Relaxed structures: P213 RuSi(100) on Pa-3 RuTe2(100)

2 cells of RuSi(100) on 1 of RuTe2(100), with [01-1] along [010]; the film is strained by −3.5% and −3.5% in the plane and +5.0% along its normal. The learned potential PET-MAD placed the film on the substrate, for up to three pairs of terminations. DFT then relaxed up to 6 Å on each side of the interface, with the rest of the substrate held and the rest of the film rigid, and the same atoms of each slab alone.

The interface (54 Ru, 40 Si and 28 Te atoms), relaxed in r2SCAN+rVV10:
122
Lattice="6.4169 0 0 0 6.4169 0 0 0 60.48" pbc="T T F"
Te 5.562 2.361 7.536
Te 4.054 5.566 7.535
Ru 6.342 0.066 8.504
Ru 3.275 3.271 8.504
Te 2.391 0.839 9.086
Te 0.813 4.051 9.082
Te 5.585 0.839 10.774
Te 4.038 4.048 10.772
Ru 6.411 3.206 11.56
Ru 3.214 6.415 11.56
Te 2.395 2.395 12.374
Te 0.814 5.603 12.374
Te 5.603 2.395 13.954
Te 4.022 5.603 13.954
Ru 0 0 14.768
Ru 3.208 3.208 14.768
Te 2.395 0.814 15.582
Te 0.814 4.022 15.582
Te 5.603 0.814 17.163
Te 4.022 4.022 17.163
Ru 3.208 0 17.977
Ru 0 3.208 17.977
Te 2.395 2.395 18.791
Te 0.814 5.603 18.791
Te 5.603 2.395 20.371
Te 4.022 5.603 20.371
Ru 0 0 21.185
Ru 3.208 3.208 21.185
Te 2.395 0.814 21.999
Te 0.814 4.022 21.999
Te 5.586 0.83 23.566
Te 4.032 4.038 23.554
Ru 3.201 0.011 24.401
Ru 6.407 3.203 24.392
Te 2.384 2.404 25.167
Te 0.801 5.6 25.206
Te 5.551 2.376 26.783
Te 4.101 5.517 26.755
Ru 3.211 3.263 27.582
Ru 6.356 0.004 27.681
Te 2.313 0.895 28.249
Te 0.88 4.081 28.335
Ru 3.969 5.326 29.675
Ru 0.676 2.022 30.012
Si 3.091 3.064 30.089
Si 6.165 6.243 30.162
Si 5.402 3.573 30.761
Si 2.317 0.304 30.927
Ru 4.552 1.398 31.127
Ru 1.422 4.587 31.053
Ru 5.409 5.357 32.321
Ru 2.215 2.175 32.403
Si 0.033 1.288 32.533
Si 3.224 4.478 32.597
Si 3.852 0.699 33.323
Si 0.621 3.895 33.286
Ru 4.71 2.873 33.547
Ru 1.499 6.073 33.519
Ru 0.688 2.059 34.81
Ru 3.908 5.279 34.811
Si 2.855 2.933 35.008
Si 6.08 6.148 35.016
Si 2.278 0.321 35.756
Si 5.486 3.53 35.756
Ru 4.606 1.354 35.975
Ru 1.398 4.562 35.975
Ru 2.203 2.157 37.269
Ru 5.411 5.365 37.269
Si 0.024 1.283 37.488
Si 3.233 4.491 37.488
Si 3.83 0.678 38.225
Si 0.622 3.887 38.225
Ru 4.709 2.858 38.442
Ru 1.5 6.066 38.442
Ru 0.701 2.052 39.738
Ru 3.909 5.26 39.738
Si 2.876 2.932 39.955
Si 6.085 6.141 39.955
Si 2.278 0.321 40.694
Si 5.486 3.53 40.694
Ru 4.606 1.354 40.913
Ru 1.398 4.562 40.913
Ru 2.203 2.157 42.206
Ru 5.411 5.365 42.206
Si 0.024 1.283 42.426
Si 3.233 4.491 42.426
Si 3.83 0.678 43.163
Si 0.622 3.887 43.163
Ru 4.709 2.858 43.38
Ru 1.5 6.066 43.38
Ru 0.701 2.052 44.676
Ru 3.909 5.26 44.676
Si 2.876 2.932 44.893
Si 6.085 6.141 44.893
Si 2.278 0.321 45.631
Si 5.486 3.53 45.631
Ru 4.606 1.354 45.85
Ru 1.398 4.562 45.85
Ru 2.203 2.157 47.144
Ru 5.411 5.365 47.144
Si 0.024 1.283 47.363
Si 3.233 4.491 47.363
Si 3.831 0.684 48.099
Si 0.622 3.892 48.099
Ru 4.716 2.864 48.308
Ru 1.508 6.072 48.308
Ru 0.683 2.041 49.605
Ru 3.892 5.249 49.605
Si 2.857 2.919 49.78
Si 6.066 6.128 49.78
Si 2.261 0.309 50.626
Si 5.469 3.517 50.626
Ru 4.575 1.334 50.692
Ru 1.366 4.543 50.692
Ru 2.222 2.256 52.03
Ru 5.431 5.465 52.03
Si 0.071 1.3 52.216
Si 3.28 4.509 52.216
Si 3.819 0.642 52.959
Ru 4.855 2.824 53.002
Si 0.61 3.85 52.959
Ru 1.647 6.032 53.002

The strained slab of P213 RuSi(100) alone (40 Ru and 40 Si atoms), relaxed in r2SCAN+rVV10:
80
Lattice="6.4169 0 0 0 6.4169 0 0 0 36" pbc="T T F"
Ru 0.698 2.004 6.524
Ru 3.906 5.213 6.524
Si 2.873 3.039 6.621
Si 6.081 6.247 6.621
Si 2.26 0.39 7.252
Si 5.468 3.599 7.253
Ru 4.512 1.448 7.555
Ru 1.303 4.657 7.555
Si 0.043 1.371 8.902
Ru 2.229 2.247 8.875
Si 3.252 4.579 8.901
Ru 5.437 5.455 8.876
Si 3.86 0.768 9.777
Si 0.651 3.976 9.777
Ru 4.703 2.957 9.975
Ru 1.495 6.166 9.974
Ru 0.663 2.134 11.259
Ru 3.872 5.343 11.259
Si 2.839 3.013 11.432
Si 6.048 6.222 11.432
Si 2.252 0.401 12.197
Si 5.461 3.609 12.197
Ru 4.581 1.433 12.416
Ru 1.372 4.641 12.416
Ru 2.178 2.236 13.71
Ru 5.386 5.444 13.71
Si 6.416 1.362 13.93
Si 3.208 4.571 13.93
Si 3.805 0.758 14.666
Si 0.597 3.966 14.666
Ru 4.683 2.937 14.883
Ru 1.475 6.146 14.883
Ru 0.676 2.131 16.179
Ru 3.884 5.34 16.179
Si 2.851 3.011 16.396
Si 6.06 6.22 16.396
Si 2.252 0.401 17.135
Si 5.461 3.609 17.135
Ru 4.581 1.433 17.354
Ru 1.372 4.641 17.354
Ru 2.178 2.236 18.648
Ru 5.386 5.444 18.648
Si 6.416 1.362 18.867
Si 3.208 4.571 18.867
Si 3.805 0.758 19.604
Si 0.597 3.966 19.604
Ru 4.683 2.937 19.821
Ru 1.475 6.146 19.821
Ru 0.676 2.131 21.117
Ru 3.884 5.34 21.117
Si 2.851 3.011 21.334
Si 6.06 6.22 21.334
Si 2.252 0.401 22.072
Si 5.461 3.609 22.072
Ru 4.581 1.433 22.292
Ru 1.372 4.641 22.292
Ru 2.178 2.236 23.585
Ru 5.386 5.444 23.585
Si 6.416 1.362 23.805
Si 3.208 4.571 23.805
Si 3.806 0.763 24.541
Si 0.597 3.971 24.541
Ru 4.691 2.943 24.749
Ru 1.483 6.151 24.749
Ru 0.658 2.12 26.047
Ru 3.867 5.329 26.047
Si 2.832 2.998 26.222
Si 6.041 6.207 26.222
Si 2.236 0.388 27.067
Ru 4.55 1.414 27.134
Si 5.444 3.596 27.067
Ru 1.341 4.622 27.134
Ru 2.197 2.335 28.471
Ru 5.406 5.544 28.471
Si 0.046 1.379 28.658
Si 3.255 4.588 28.658
Si 3.794 0.721 29.4
Ru 4.83 2.903 29.443
Si 0.585 3.929 29.4
Ru 1.622 6.111 29.443
